Relaxed structures from a DFT study of these cases:
- (dimethylamino)trimethylsilane adsorbed on β-Si3N4(0001) with 6.0 Si-H and 6.0 NH per nm²
- the reaction N-H* + SiMe3(NMe2) → N-SiMe3* + HNMe2 (SiMe3(NMe2) = (dimethylamino)trimethylsilane) on β-Si3N4(0001) with 6.0 Si-H and 6.0 NH per nm²
- the reaction Si-H* + SiMe3(NMe2) → Si-NMe2* + SiHMe3 (SiMe3(NMe2) = (dimethylamino)trimethylsilane) on β-Si3N4(0001) with 6.0 Si-H and 6.0 NH per nm²
- the reaction Si-H* + SiMe3(NMe2) → Si-SiMe3* + HNMe2 (SiMe3(NMe2) = (dimethylamino)trimethylsilane) on β-Si3N4(0001) with 6.0 Si-H and 6.0 NH per nm²

They can include metastable forms and reference structures, such as a clean host or a free molecule. Learned potentials proposed many of the starting structures, and made any amorphous part.

A slab (C5H51N61Si46), relaxed in r2SCAN+rVV10 with the first 60 atoms held:
163
Lattice="13.1581 0 0 -6.5791 11.3953 0 0 0 27.5" pbc="T T F"
H 10.907 0.976 6
H 6.859 1.361 6
H 1.971 1.461 6
H 4.328 4.775 6
H 0.28 5.159 6
H 8.55 5.26 6
H -2.251 8.573 6
H 6.859 8.958 6
H 1.971 9.058 6
H 4.546 1.866 6.36
H -0.657 2.727 6.36
H 9.268 3.005 6.359
H -2.033 5.664 6.36
H 5.922 6.525 6.36
H 2.69 6.803 6.359
H 4.546 9.463 6.36
H -0.657 10.323 6.36
H -3.89 10.602 6.359
N 8.772 0 7.197
Si 10.487 0.212 7.197
Si 7.731 1.378 7.197
Si 1.52 2.207 7.197
N -0.203 2.392 7.197
N 4.609 2.426 7.197
N 8.752 2.779 7.197
N 2.193 3.798 7.197
Si 3.908 4.011 7.197
Si 1.152 5.177 7.197
Si 8.099 6.006 7.197
N -1.97 6.225 7.197
N 6.376 6.19 7.197
N 2.173 6.577 7.197
N -4.386 7.597 7.197
Si -2.672 7.809 7.197
Si 7.731 8.975 7.197
Si 1.52 9.804 7.197
N -0.203 9.989 7.197
N 4.609 10.023 7.197
N -4.406 10.375 7.197
N 4.386 0 8.649
N 10.985 1.02 8.649
N 1.97 1.372 8.649
N 6.782 1.406 8.649
Si 5.059 1.591 8.649
Si -1.152 2.42 8.649
Si 9.251 3.586 8.649
N -2.193 3.798 8.649
N 4.406 4.818 8.649
N 0.203 5.205 8.649
N 8.549 5.171 8.649
Si -1.52 5.39 8.649
Si 5.427 6.218 8.649
Si 2.672 7.384 8.649
N 4.386 7.597 8.649
N -2.173 8.617 8.649
N 1.97 8.969 8.649
N 6.782 9.003 8.649
Si 5.059 9.188 8.649
Si -1.152 10.017 8.649
Si -3.908 11.183 8.649
N 8.772 -0.001 10.112
Si 10.488 0.201 10.094
Si 7.74 1.386 10.092
Si 1.509 2.212 10.093
N -0.219 2.393 10.103
N 4.615 2.413 10.105
N 8.761 2.791 10.104
N 2.193 3.799 10.111
Si 3.909 3.999 10.094
Si 1.161 5.185 10.094
Si 8.089 6.011 10.094
N -1.964 6.211 10.104
N 6.361 6.191 10.104
N 2.182 6.59 10.104
N -4.386 7.598 10.111
Si -2.669 7.799 10.094
Si 7.739 8.983 10.095
Si 1.508 9.808 10.095
N -0.219 9.99 10.101
N 4.616 10.009 10.105
N -4.397 10.388 10.104
N 10.963 1.022 11.534
N 1.983 1.39 11.531
N 6.793 1.387 11.528
N 4.384 4.818 11.532
N 0.213 5.185 11.534
N 8.563 5.191 11.533
N -2.192 8.618 11.533
N 1.976 8.985 11.537
N 6.793 8.983 11.535
Si 5.078 1.593 11.573
Si -1.162 2.406 11.567
Si 9.242 3.603 11.568
Si -1.502 5.389 11.568
Si 5.418 6.202 11.569
Si 2.663 7.4 11.57
Si 5.077 9.187 11.569
Si -1.161 10.005 11.566
Si -3.914 11.199 11.568
N 4.387 0.002 11.68
N -2.194 3.799 11.682
N 4.386 7.596 11.685
Si 10.476 0.254 13.008
Si 7.7 1.348 13.001
Si 1.56 2.195 13.002
N -0.145 2.365 12.95
N 4.613 2.489 12.965
N 8.694 2.745 12.952
Si 3.9 4.046 13.005
Si 1.123 5.144 13.007
Si 8.142 5.996 13.008
N 6.435 6.156 12.955
N -1.974 6.291 12.952
N 2.119 6.539 12.954
Si -2.68 7.853 13.008
Si 7.704 8.948 13.009
Si 1.557 9.797 13.009
N -0.148 9.976 12.952
N 4.606 10.089 12.953
N -4.459 10.342 12.953
N 8.774 0.001 13.162
N 2.195 3.795 13.156
N -4.384 7.599 13.16
H 4.611 1.939 13.822
H -0.6 2.687 13.795
H 9.186 2.991 13.801
H -2.021 5.736 13.797
H 5.978 6.473 13.8
H 2.63 6.768 13.796
H 4.552 9.531 13.796
H -0.588 10.402 13.758
H -3.959 10.59 13.798
H 6.774 1.355 14.146
H 10.948 1.04 14.17
H 1.999 1.394 14.164
H 4.36 4.848 14.162
H 0.209 5.155 14.172
H 8.59 5.196 14.17
H -2.206 8.636 14.171
H 2.003 8.995 14.172
H 6.788 8.962 14.172
H 6.226 3.498 15.169
H 2.969 3.161 15.675
H -2.793 10.493 15.729
H -0.43 10.497 15.835
H 2.845 0.543 16.137
C 6.327 3.38 16.249
N 4.934 0.772 16.259
H 7.028 0.541 16.357
H 7.309 2.942 16.446
C -2.848 11.36 16.4
C -0.461 11.356 16.515
C 3.285 3.164 16.72
H 6.326 4.378 16.698
Si 4.949 2.364 16.997
H 3.33 4.208 17.042
H 2.503 2.676 17.307
H -2.984 10.961 17.419
H -0.441 10.949 17.539
C 5.245 2.232 18.845
H 6.218 1.789 19.069
H 4.481 1.618 19.329
H 5.219 3.218 19.317

A slab (C5H51N61Si46), relaxed in r2SCAN+rVV10 with the first 60 atoms held:
163
Lattice="13.1581 0 0 -6.5791 11.3953 0 0 0 27.5" pbc="T T F"
H 10.907 0.976 6
H 6.859 1.361 6
H 1.971 1.461 6
H 4.328 4.775 6
H 0.28 5.159 6
H 8.55 5.26 6
H -2.251 8.573 6
H 6.859 8.958 6
H 1.971 9.058 6
H 4.546 1.866 6.36
H -0.657 2.727 6.36
H 9.268 3.005 6.359
H -2.033 5.664 6.36
H 5.922 6.525 6.36
H 2.69 6.803 6.359
H 4.546 9.463 6.36
H -0.657 10.323 6.36
H -3.89 10.602 6.359
N 8.772 0 7.197
Si 10.487 0.212 7.197
Si 7.731 1.378 7.197
Si 1.52 2.207 7.197
N -0.203 2.392 7.197
N 4.609 2.426 7.197
N 8.752 2.779 7.197
N 2.193 3.798 7.197
Si 3.908 4.011 7.197
Si 1.152 5.177 7.197
Si 8.099 6.006 7.197
N -1.97 6.225 7.197
N 6.376 6.19 7.197
N 2.173 6.577 7.197
N -4.386 7.597 7.197
Si -2.672 7.809 7.197
Si 7.731 8.975 7.197
Si 1.52 9.804 7.197
N -0.203 9.989 7.197
N 4.609 10.023 7.197
N -4.406 10.375 7.197
N 4.386 0 8.649
N 10.985 1.02 8.649
N 1.97 1.372 8.649
N 6.782 1.406 8.649
Si 5.059 1.591 8.649
Si -1.152 2.42 8.649
Si 9.251 3.586 8.649
N -2.193 3.798 8.649
N 4.406 4.818 8.649
N 0.203 5.205 8.649
N 8.549 5.171 8.649
Si -1.52 5.39 8.649
Si 5.427 6.218 8.649
Si 2.672 7.384 8.649
N 4.386 7.597 8.649
N -2.173 8.617 8.649
N 1.97 8.969 8.649
N 6.782 9.003 8.649
Si 5.059 9.188 8.649
Si -1.152 10.017 8.649
Si -3.908 11.183 8.649
N 8.772 0.001 10.109
Si 10.488 0.201 10.094
Si 7.738 1.385 10.095
Si 1.509 2.211 10.094
N -0.219 2.394 10.103
N 4.617 2.413 10.104
N 8.758 2.792 10.103
N 2.193 3.798 10.111
Si 3.91 3.999 10.095
Si 1.16 5.184 10.094
Si 8.088 6.01 10.094
N -1.964 6.212 10.103
N 6.36 6.191 10.104
N 2.182 6.588 10.103
N -4.387 7.597 10.111
Si -2.67 7.799 10.092
Si 7.739 8.983 10.095
Si 1.509 9.81 10.091
N -0.219 9.992 10.108
N 4.618 10.01 10.104
N -4.399 10.388 10.105
N 10.963 1.021 11.533
N 1.98 1.39 11.534
N 6.791 1.381 11.535
N 4.382 4.822 11.533
N 0.211 5.188 11.533
N 8.559 5.189 11.535
N -2.198 8.62 11.528
N 1.993 8.989 11.522
N 6.792 8.981 11.535
Si 5.075 1.59 11.571
Si -1.164 2.407 11.566
Si 9.239 3.6 11.568
Si -1.504 5.389 11.567
Si 5.418 6.203 11.569
Si 2.665 7.4 11.565
Si 5.077 9.187 11.568
Si -1.158 10.001 11.58
Si -3.916 11.198 11.57
N 4.385 -0.001 11.687
N 10.962 3.8 11.681
N 4.387 7.596 11.685
N -0.15 2.37 12.949
Si 10.474 0.253 13.005
Si 7.698 1.342 13.01
Si 1.555 2.199 13.005
N 4.605 2.495 12.952
N 8.698 2.737 12.951
Si 3.895 4.052 13.007
Si 1.12 5.149 13.006
Si 8.139 5.995 13.008
N 6.434 6.161 12.954
N -1.976 6.291 12.951
N 2.115 6.544 12.952
Si -2.684 7.852 12.997
Si 7.699 8.945 13.01
Si 1.563 9.788 12.995
N -0.142 9.939 12.964
N 4.609 10.09 12.953
N -4.465 10.34 12.955
N 2.191 3.8 13.159
N -4.386 7.597 13.164
N 2.193 11.39 13.157
H 4.55 1.942 13.799
H -0.606 2.688 13.794
H 9.206 2.97 13.794
H -2.05 5.729 13.789
H 5.979 6.49 13.796
H 2.638 6.764 13.79
H 4.538 9.528 13.791
H -3.975 10.587 13.806
H -0.597 10.087 13.862
H -2.204 8.652 14.14
H 2.035 8.976 14.138
H 10.94 1.041 14.169
H 1.983 1.396 14.166
H 6.788 1.364 14.175
H 4.362 4.84 14.17
H 0.204 5.165 14.171
H 8.588 5.192 14.169
H 6.786 8.958 14.176
H 4.15 0.262 14.896
H 0.311 7.952 15.61
H -3.639 8.845 15.82
H 1.396 10.153 15.897
C 4.207 0.547 15.951
H 5.016 1.276 16.052
H 3.273 1.044 16.219
H -1.324 7.718 16.224
C -0.389 8.249 16.4
N -0.605 9.686 16.366
H 7.036 0.102 16.537
C 0.626 10.422 16.625
C -3.5 9.231 16.832
Si -2.062 10.412 16.981
H -4.419 9.75 17.12
H 0.027 7.907 17.362
H -3.392 8.375 17.502
H 1.033 10.22 17.628
C -1.886 10.917 18.778
H 5.502 0.242 18.918
H -2.805 11.381 19.146
H -1.675 10.054 19.415

A slab (C5H51N61Si46), relaxed in r2SCAN+rVV10 with the first 60 atoms held:
163
Lattice="13.1581 0 0 -6.5791 11.3953 0 0 0 27.5" pbc="T T F"
H 10.907 0.976 6
H 6.859 1.361 6
H 1.971 1.461 6
H 4.328 4.775 6
H 0.28 5.159 6
H 8.55 5.26 6
H -2.251 8.573 6
H 6.859 8.958 6
H 1.971 9.058 6
H 4.546 1.866 6.36
H -0.657 2.727 6.36
H 9.268 3.005 6.359
H -2.033 5.664 6.36
H 5.922 6.525 6.36
H 2.69 6.803 6.359
H 4.546 9.463 6.36
H -0.657 10.323 6.36
H -3.89 10.602 6.359
N 8.772 0 7.197
Si 10.487 0.212 7.197
Si 7.731 1.378 7.197
Si 1.52 2.207 7.197
N -0.203 2.392 7.197
N 4.609 2.426 7.197
N 8.752 2.779 7.197
N 2.193 3.798 7.197
Si 3.908 4.011 7.197
Si 1.152 5.177 7.197
Si 8.099 6.006 7.197
N -1.97 6.225 7.197
N 6.376 6.19 7.197
N 2.173 6.577 7.197
N -4.386 7.597 7.197
Si -2.672 7.809 7.197
Si 7.731 8.975 7.197
Si 1.52 9.804 7.197
N -0.203 9.989 7.197
N 4.609 10.023 7.197
N -4.406 10.375 7.197
N 4.386 0 8.649
N 10.985 1.02 8.649
N 1.97 1.372 8.649
N 6.782 1.406 8.649
Si 5.059 1.591 8.649
Si -1.152 2.42 8.649
Si 9.251 3.586 8.649
N -2.193 3.798 8.649
N 4.406 4.818 8.649
N 0.203 5.205 8.649
N 8.549 5.171 8.649
Si -1.52 5.39 8.649
Si 5.427 6.218 8.649
Si 2.672 7.384 8.649
N 4.386 7.597 8.649
N -2.173 8.617 8.649
N 1.97 8.969 8.649
N 6.782 9.003 8.649
Si 5.059 9.188 8.649
Si -1.152 10.017 8.649
Si -3.908 11.183 8.649
N 8.772 0 10.11
Si 10.487 0.202 10.092
Si 7.739 1.386 10.095
Si 1.509 2.212 10.094
N -0.218 2.394 10.103
N 4.617 2.413 10.105
N 8.76 2.791 10.109
N 2.193 3.799 10.111
Si 3.909 3.999 10.093
Si 1.16 5.185 10.094
Si 8.089 6.011 10.09
N -1.963 6.213 10.102
N 6.361 6.191 10.103
N 2.181 6.59 10.104
N -4.386 7.599 10.111
Si -2.669 7.799 10.095
Si 7.739 8.984 10.094
Si 1.509 9.809 10.094
N -0.219 9.99 10.104
N 4.616 10.01 10.103
N -4.398 10.389 10.105
N 10.96 1.027 11.529
N 1.982 1.392 11.533
N 6.792 1.377 11.534
N 4.382 4.822 11.53
N 0.212 5.189 11.533
N 8.566 5.193 11.525
N -2.194 8.619 11.535
N 1.984 8.989 11.534
N 6.792 8.983 11.534
Si 5.079 1.593 11.57
Si -1.163 2.409 11.567
Si 9.241 3.602 11.579
Si -1.504 5.39 11.567
Si 5.418 6.203 11.566
Si 2.663 7.401 11.569
Si 5.075 9.187 11.566
Si -1.159 10.004 11.57
Si -3.915 11.2 11.569
N 4.386 0.002 11.687
N -2.193 3.802 11.68
N 4.386 7.596 11.683
N -0.145 2.365 12.95
N 4.601 10.089 12.947
Si 10.478 0.258 13.002
Si 7.703 1.36 13.011
Si 1.56 2.198 13.006
N 4.61 2.501 12.954
N 8.686 2.759 12.969
Si 3.892 4.058 13.004
Si 1.119 5.148 13.007
Si 8.144 5.999 12.992
N 6.436 6.158 12.952
N -1.979 6.288 12.953
N 2.116 6.543 12.953
Si -2.681 7.851 13.008
Si 7.7 8.949 13.008
Si 1.565 9.8 13.006
N -0.142 9.96 12.953
N -4.462 10.342 12.954
N 8.774 0.009 13.159
N 2.19 3.8 13.156
N -4.386 7.601 13.163
H 4.569 1.95 13.802
H -0.597 2.707 13.788
H -2.063 5.715 13.783
H 5.987 6.502 13.791
H 2.621 6.778 13.797
H 4.566 9.541 13.796
H -0.597 10.282 13.797
H -3.957 10.578 13.798
H 8.983 3.133 13.869
H 8.608 5.187 14.132
H 10.977 1.029 14.158
H 2.007 1.399 14.169
H 6.784 1.37 14.173
H 4.35 4.858 14.159
H 0.202 5.16 14.171
H -2.213 8.636 14.174
H 2.012 9.002 14.171
H 6.784 8.959 14.171
H 11.106 3.271 15.241
H 6.505 4.393 15.199
H 9.511 1.416 15.687
H -2.377 4.864 15.943
H 8.872 6.611 15.906
C 10.668 3.791 16.104
N 9.269 3.439 16.24
C 6.466 4.255 16.281
C 9.093 2.016 16.501
H 6.076 3.251 16.468
H 8.031 1.773 16.575
H 5.737 4.961 16.69
C 8.725 6.269 16.932
H -1.886 3.517 16.985
Si 8.145 4.496 17.061
H 9.582 1.697 17.435
H 7.975 6.92 17.39
H -3.5 6.424 17.479
C 8.029 4.058 18.882
H 7.654 3.043 19.031
H 9.003 4.127 19.373
H 7.349 4.737 19.404

A slab (C5H51N61Si46), relaxed in r2SCAN+rVV10 with the first 60 atoms held:
163
Lattice="13.1581 0 0 -6.5791 11.3953 0 0 0 27.5" pbc="T T F"
H 10.907 0.976 6
H 6.859 1.361 6
H 1.971 1.461 6
H 4.328 4.775 6
H 0.28 5.159 6
H 8.55 5.26 6
H -2.251 8.573 6
H 6.859 8.958 6
H 1.971 9.058 6
H 4.546 1.866 6.36
H -0.657 2.727 6.36
H 9.268 3.005 6.359
H -2.033 5.664 6.36
H 5.922 6.525 6.36
H 2.69 6.803 6.359
H 4.546 9.463 6.36
H -0.657 10.323 6.36
H -3.89 10.602 6.359
N 8.772 0 7.197
Si 10.487 0.212 7.197
Si 7.731 1.378 7.197
Si 1.52 2.207 7.197
N -0.203 2.392 7.197
N 4.609 2.426 7.197
N 8.752 2.779 7.197
N 2.193 3.798 7.197
Si 3.908 4.011 7.197
Si 1.152 5.177 7.197
Si 8.099 6.006 7.197
N -1.97 6.225 7.197
N 6.376 6.19 7.197
N 2.173 6.577 7.197
N -4.386 7.597 7.197
Si -2.672 7.809 7.197
Si 7.731 8.975 7.197
Si 1.52 9.804 7.197
N -0.203 9.989 7.197
N 4.609 10.023 7.197
N -4.406 10.375 7.197
N 4.386 0 8.649
N 10.985 1.02 8.649
N 1.97 1.372 8.649
N 6.782 1.406 8.649
Si 5.059 1.591 8.649
Si -1.152 2.42 8.649
Si 9.251 3.586 8.649
N -2.193 3.798 8.649
N 4.406 4.818 8.649
N 0.203 5.205 8.649
N 8.549 5.171 8.649
Si -1.52 5.39 8.649
Si 5.427 6.218 8.649
Si 2.672 7.384 8.649
N 4.386 7.597 8.649
N -2.173 8.617 8.649
N 1.97 8.969 8.649
N 6.782 9.003 8.649
Si 5.059 9.188 8.649
Si -1.152 10.017 8.649
Si -3.908 11.183 8.649
N 8.772 0 10.112
Si 10.489 0.201 10.094
Si 7.739 1.385 10.092
Si 1.51 2.211 10.094
N -0.218 2.392 10.104
N 4.615 2.412 10.108
N 8.76 2.791 10.103
N 2.192 3.798 10.109
Si 3.909 3.999 10.091
Si 1.161 5.184 10.093
Si 8.088 6.01 10.094
N -1.965 6.21 10.104
N 6.361 6.192 10.103
N 2.181 6.59 10.104
N -4.386 7.597 10.112
Si -2.67 7.798 10.094
Si 7.739 8.983 10.094
Si 1.509 9.809 10.094
N -0.219 9.99 10.105
N 4.616 10.01 10.104
N -4.398 10.389 10.105
N 10.964 1.021 11.535
N 1.988 1.393 11.534
N 6.791 1.383 11.528
N 4.377 4.828 11.523
N 0.213 5.185 11.532
N 8.56 5.187 11.533
N -2.195 8.618 11.533
N 1.984 8.988 11.534
N 6.79 8.979 11.532
Si 5.076 1.594 11.581
Si -1.159 2.404 11.568
Si 9.243 3.6 11.567
Si -1.503 5.386 11.566
Si 5.417 6.205 11.565
Si 2.663 7.4 11.568
Si 5.076 9.188 11.568
Si -1.162 10.003 11.57
Si -3.915 11.198 11.571
N 4.387 0 11.687
N 10.965 3.796 11.681
N 4.385 7.598 11.685
N -1.978 6.284 12.949
Si 10.476 0.253 13.008
Si 7.7 1.347 12.998
Si 1.568 2.198 13.009
N -0.14 2.365 12.951
N 4.62 2.504 12.965
N 8.698 2.741 12.951
Si 3.901 4.056 12.997
Si 1.123 5.146 13.005
Si 8.14 5.994 13.006
N 6.433 6.158 12.952
N 2.114 6.544 12.953
Si -2.682 7.846 13.005
Si 7.701 8.945 13.006
Si 1.562 9.792 13.008
N -0.143 9.957 12.954
N 4.606 10.089 12.954
N -4.467 10.34 12.951
N 8.772 0 13.165
N 2.198 3.802 13.158
N 8.771 7.596 13.159
H -0.596 2.685 13.795
H 9.211 2.968 13.793
H -2.019 5.731 13.795
H 5.981 6.501 13.789
H 2.627 6.773 13.794
H 4.553 9.531 13.796
H -0.6 10.264 13.804
H -3.984 10.588 13.805
H 4.706 2.03 13.862
H 6.768 1.362 14.142
H 4.368 4.871 14.14
H 10.946 1.041 14.171
H 2.005 1.398 14.173
H 0.207 5.157 14.17
H 8.584 5.193 14.17
H -2.199 8.617 14.167
H 2.009 8.993 14.172
H 6.784 8.955 14.169
H -2.364 10.946 14.964
H 6.06 3.871 15.641
H 7.231 -0.001 15.84
H 3.617 3.722 15.892
C -2.666 10.93 16.015
H -3.692 11.303 16.071
H 7.07 2.552 16.227
H -2.67 9.889 16.347
N 5.002 2.201 16.351
C 6.145 3.098 16.413
H 2.902 2.237 16.509
C 3.755 2.91 16.611
C 0.254 11.32 16.854
Si 5.095 0.588 17.007
H 0.262 10.263 17.137
H 6.232 3.606 17.387
H 7.527 0.442 17.521
H 3.725 3.351 17.62
C 4.587 0.544 18.811
H 3.553 0.872 18.947
H -1.914 10.928 19.218
H 5.223 1.193 19.418

A slab (C5H51N61Si46), relaxed in r2SCAN+rVV10 with the first 60 atoms held:
163
Lattice="13.1581 0 0 -6.5791 11.3953 0 0 0 27.5" pbc="T T F"
H 10.907 0.976 6
H 6.859 1.361 6
H 1.971 1.461 6
H 4.328 4.775 6
H 0.28 5.159 6
H 8.55 5.26 6
H -2.251 8.573 6
H 6.859 8.958 6
H 1.971 9.058 6
H 4.546 1.866 6.36
H -0.657 2.727 6.36
H 9.268 3.005 6.359
H -2.033 5.664 6.36
H 5.922 6.525 6.36
H 2.69 6.803 6.359
H 4.546 9.463 6.36
H -0.657 10.323 6.36
H -3.89 10.602 6.359
N 8.772 0 7.197
Si 10.487 0.212 7.197
Si 7.731 1.378 7.197
Si 1.52 2.207 7.197
N -0.203 2.392 7.197
N 4.609 2.426 7.197
N 8.752 2.779 7.197
N 2.193 3.798 7.197
Si 3.908 4.011 7.197
Si 1.152 5.177 7.197
Si 8.099 6.006 7.197
N -1.97 6.225 7.197
N 6.376 6.19 7.197
N 2.173 6.577 7.197
N -4.386 7.597 7.197
Si -2.672 7.809 7.197
Si 7.731 8.975 7.197
Si 1.52 9.804 7.197
N -0.203 9.989 7.197
N 4.609 10.023 7.197
N -4.406 10.375 7.197
N 4.386 0 8.649
N 10.985 1.02 8.649
N 1.97 1.372 8.649
N 6.782 1.406 8.649
Si 5.059 1.591 8.649
Si -1.152 2.42 8.649
Si 9.251 3.586 8.649
N -2.193 3.798 8.649
N 4.406 4.818 8.649
N 0.203 5.205 8.649
N 8.549 5.171 8.649
Si -1.52 5.39 8.649
Si 5.427 6.218 8.649
Si 2.672 7.384 8.649
N 4.386 7.597 8.649
N -2.173 8.617 8.649
N 1.97 8.969 8.649
N 6.782 9.003 8.649
Si 5.059 9.188 8.649
Si -1.152 10.017 8.649
Si -3.908 11.183 8.649
N 8.773 0 10.112
Si 10.489 0.203 10.095
Si 7.74 1.385 10.094
Si 1.507 2.212 10.092
N -0.22 2.394 10.107
N 4.617 2.413 10.104
N 8.76 2.792 10.104
N 2.193 3.798 10.11
Si 3.909 3.999 10.094
Si 1.16 5.184 10.093
Si 8.089 6.01 10.094
N -1.964 6.211 10.105
N 6.361 6.191 10.103
N 2.182 6.589 10.103
N -4.386 7.597 10.112
Si -2.67 7.798 10.094
Si 7.739 8.983 10.094
Si 1.509 9.809 10.094
N -0.218 9.99 10.104
N 4.615 10.01 10.103
N -4.397 10.387 10.103
N 10.964 1.022 11.534
N 1.985 1.39 11.527
N 6.791 1.381 11.532
N 4.385 4.82 11.533
N 0.213 5.184 11.53
N 8.563 5.19 11.533
N -2.196 8.619 11.533
N 1.981 8.986 11.534
N 6.791 8.985 11.533
Si 5.077 1.589 11.567
Si -1.158 2.405 11.579
Si 9.242 3.6 11.571
Si -1.502 5.388 11.57
Si 5.417 6.204 11.566
Si 2.662 7.399 11.568
Si 5.075 9.187 11.567
Si -1.161 10.002 11.568
Si -3.916 11.199 11.567
N 4.385 -0.001 11.685
N -2.193 3.798 11.689
N 4.384 7.597 11.682
N 6.433 6.165 12.95
Si 10.475 0.252 13.006
Si 7.699 1.348 13.006
Si 1.564 2.196 13.001
N -0.14 2.357 12.962
N 4.611 2.493 12.952
N 8.691 2.743 12.951
Si 3.899 4.051 13.005
Si 1.123 5.141 13.002
Si 8.138 5.997 13.005
N -1.97 6.293 12.955
N 2.117 6.539 12.952
Si -2.683 7.852 13.007
Si 7.7 8.946 13.007
Si 1.561 9.793 13.007
N -0.145 9.957 12.953
N 4.603 10.086 12.952
N -4.462 10.341 12.953
N 8.771 -0.001 13.16
N 2.197 3.797 13.154
N -4.386 7.598 13.159
H 4.56 1.936 13.795
H -0.556 2.687 13.827
H 9.174 2.994 13.805
H -2.02 5.741 13.802
H 5.976 6.482 13.795
H 2.629 6.768 13.794
H 4.549 9.529 13.794
H -0.602 10.278 13.797
H -3.942 10.564 13.791
H 2.043 1.387 14.143
H 10.951 1.033 14.165
H 6.784 1.36 14.17
H 4.366 4.837 14.171
H 0.202 5.145 14.156
H 8.575 5.196 14.167
H -2.215 8.639 14.171
H 2.007 8.992 14.17
H 6.785 8.96 14.171
H 10.774 3.852 14.861
H 0.59 0.917 15.798
H 10.168 2.547 15.885
C 10.503 3.587 15.888
H 2.188 2.753 16.056
H -0.363 6.002 16.08
H 9.655 4.209 16.184
H 12.08 1.154 16.307
N 0.125 2.878 16.417
C -0.045 1.434 16.524
H 1.625 4.344 16.558
C 1.492 3.274 16.72
Si -1.193 3.843 17.027
C -0.71 5.646 17.052
H -1.578 6.247 17.336
H 0.208 1.055 17.527
H 1.784 3.039 17.757
H 0.075 5.846 17.785
H 11.138 2.281 18.785
C -1.687 3.321 18.758
H 10.653 3.937 19.138
H -0.851 3.418 19.456

A slab (C5H51N61Si46), relaxed in r2SCAN+rVV10 with the first 60 atoms held:
163
Lattice="13.1581 0 0 -6.5791 11.3953 0 0 0 27.5" pbc="T T F"
H 10.907 0.976 6
H 6.859 1.361 6
H 1.971 1.461 6
H 4.328 4.775 6
H 0.28 5.159 6
H 8.55 5.26 6
H -2.251 8.573 6
H 6.859 8.958 6
H 1.971 9.058 6
H 4.546 1.866 6.36
H -0.657 2.727 6.36
H 9.268 3.005 6.359
H -2.033 5.664 6.36
H 5.922 6.525 6.36
H 2.69 6.803 6.359
H 4.546 9.463 6.36
H -0.657 10.323 6.36
H -3.89 10.602 6.359
N 8.772 0 7.197
Si 10.487 0.212 7.197
Si 7.731 1.378 7.197
Si 1.52 2.207 7.197
N -0.203 2.392 7.197
N 4.609 2.426 7.197
N 8.752 2.779 7.197
N 2.193 3.798 7.197
Si 3.908 4.011 7.197
Si 1.152 5.177 7.197
Si 8.099 6.006 7.197
N -1.97 6.225 7.197
N 6.376 6.19 7.197
N 2.173 6.577 7.197
N -4.386 7.597 7.197
Si -2.672 7.809 7.197
Si 7.731 8.975 7.197
Si 1.52 9.804 7.197
N -0.203 9.989 7.197
N 4.609 10.023 7.197
N -4.406 10.375 7.197
N 4.386 0 8.649
N 10.985 1.02 8.649
N 1.97 1.372 8.649
N 6.782 1.406 8.649
Si 5.059 1.591 8.649
Si -1.152 2.42 8.649
Si 9.251 3.586 8.649
N -2.193 3.798 8.649
N 4.406 4.818 8.649
N 0.203 5.205 8.649
N 8.549 5.171 8.649
Si -1.52 5.39 8.649
Si 5.427 6.218 8.649
Si 2.672 7.384 8.649
N 4.386 7.597 8.649
N -2.173 8.617 8.649
N 1.97 8.969 8.649
N 6.782 9.003 8.649
Si 5.059 9.188 8.649
Si -1.152 10.017 8.649
Si -3.908 11.183 8.649
N 8.773 -0.001 10.111
Si 10.489 0.201 10.094
Si 7.74 1.385 10.09
Si 1.51 2.212 10.093
N -0.218 2.393 10.103
N 4.615 2.412 10.109
N 8.761 2.791 10.103
N 2.193 3.799 10.11
Si 3.91 3.999 10.095
Si 1.161 5.184 10.094
Si 8.088 6.011 10.094
N -1.963 6.211 10.104
N 6.36 6.191 10.104
N 2.182 6.589 10.104
N -4.386 7.597 10.112
Si -2.669 7.798 10.094
Si 7.74 8.983 10.094
Si 1.509 9.807 10.094
N -0.217 9.989 10.103
N 4.616 10.009 10.105
N -4.397 10.388 10.103
N 10.963 1.022 11.534
N 1.985 1.389 11.53
N 6.792 1.381 11.524
N 4.379 4.822 11.534
N 0.214 5.184 11.534
N 8.562 5.189 11.532
N -2.191 8.617 11.534
N 1.981 8.985 11.534
N 6.793 8.986 11.534
Si 5.077 1.591 11.579
Si -1.162 2.406 11.567
Si 9.242 3.602 11.567
Si -1.501 5.389 11.569
Si 5.418 6.201 11.569
Si 2.664 7.398 11.569
Si 5.078 9.187 11.569
Si -1.159 10.003 11.567
Si -3.912 11.198 11.567
N -2.194 3.799 11.683
N 4.387 7.597 11.686
N -2.191 11.393 11.68
N -0.143 2.368 12.947
Si 10.477 0.253 13.008
Si 7.701 1.343 12.992
Si 1.562 2.194 13.002
N 4.621 2.49 12.969
N 8.693 2.742 12.95
Si 3.905 4.044 13.01
Si 1.126 5.142 13.006
Si 8.145 5.996 13.006
N 6.437 6.158 12.953
N -1.972 6.289 12.954
N 2.118 6.539 12.953
Si -2.68 7.85 13.008
Si 7.704 8.946 13.007
Si 1.561 9.792 13.007
N -0.144 9.964 12.954
N 4.607 10.088 12.954
N -4.454 10.337 12.951
N 2.199 3.794 13.158
N -4.383 7.598 13.159
N 2.195 11.394 13.16
H -0.598 2.684 13.793
H 9.2 2.972 13.796
H -2.029 5.732 13.796
H 5.985 6.49 13.795
H 2.632 6.767 13.794
H 4.554 9.532 13.797
H -0.595 10.326 13.785
H -3.906 10.538 13.779
H 4.745 2.019 13.865
H 6.764 1.348 14.13
H 10.945 1.04 14.172
H 1.985 1.382 14.161
H 4.373 4.839 14.169
H 0.211 5.153 14.17
H 8.599 5.196 14.165
H -2.21 8.638 14.171
H 2.009 8.994 14.172
H 6.787 8.957 14.169
H 7.06 3.428 15.306
H 3.413 0.219 15.504
H 3.041 2.598 15.732
H 7.623 0.08 15.804
H -1.603 10.901 15.939
C 4.234 0.251 16.229
N 4.818 1.582 16.244
C 7.124 3.384 16.396
C 3.806 2.597 16.514
H 4.26 3.59 16.531
H 8.18 3.438 16.677
C 7.431 0.327 16.85
H 6.645 4.282 16.794
Si 6.341 1.828 17.075
H -2.768 11.344 17.202
H 8.399 0.519 17.32
H 0.428 10.842 17.339
H 3.295 2.438 17.477
C 6.058 2.054 18.916
H 5.438 2.929 19.127
H 5.564 1.184 19.356
H 7.006 2.192 19.443
